Relaxed structures: Cu3Al with Ag on 9 of 18 Cu sites

The cell and atoms relaxed within their starting symmetry. The learned potential PET-MAD chose the sites of any additives.

The crystal (Ag9Al6Cu9), relaxed in r2SCAN:
24
Lattice="6.3114 -0.4587 -0.2639 2.4808 6.0144 -0.2547 0.0625 1.0795 8.8162" pbc="T T T"
Ag 6.033 5.319 -0.09
Ag 5.666 1.16 0.241
Ag 1.543 3.719 0.852
Al 3.577 5.536 1.166
Al 3.404 1.536 1.79
Ag 5.337 3.5 1.949
Cu 7.596 5.494 2.211
Ag 0.942 1.804 2.792
Cu 3.008 3.859 3.093
Cu 5.292 5.794 3.276
Cu 4.915 1.652 3.818
Al 7.078 3.629 3.925
Al 2.993 6.005 4.375
Cu 2.655 2.02 4.728
Cu 4.774 3.882 4.907
Cu 7.053 5.803 5.071
Cu 6.664 1.819 5.597
Cu 2.49 4.117 6.016
Ag 4.783 6.151 6.254
Al 4.322 2.076 6.61
Al 6.516 4.028 6.917
Ag 8.567 5.962 7.205
Ag 1.935 2.455 8.096
Ag 4.074 4.328 8.263
